Relaxed crystal structures

ScTa2C3 (C2/m), relaxed in r2SCAN:
{"group": "C2/m", "cell": {"a": 5.507, "b": 9.537, "c": 5.529, "beta": 109.39}, "sites": [["Sc", "4g", 0, 0.1663, 0], ["Ta", "2b", 0, 0.5, 0], ["Ta", "2c", 0, 0, 0.5], ["Ta", "4h", 0, 0.6688, 0.5], ["C", "4i", 0.2598, 0, 0.2593], ["C", "8j", 0.2495, 0.3364, 0.2581]]}

ScTa2C3 (R3m), relaxed in r2SCAN:
{"group": "R3m", "cell": {"a": 3.162, "c": 24.308}, "sites": [["Sc", "3a", 0, 0, 0.7247], ["Ta", "3a", 0, 0, 0.1656], ["Ta", "3a", 0, 0, 0.2845], ["C", "3a", 0, 0, 0.0006], ["C", "3a", 0, 0, 0.4518], ["C", "3a", 0, 0, 0.8904]]}
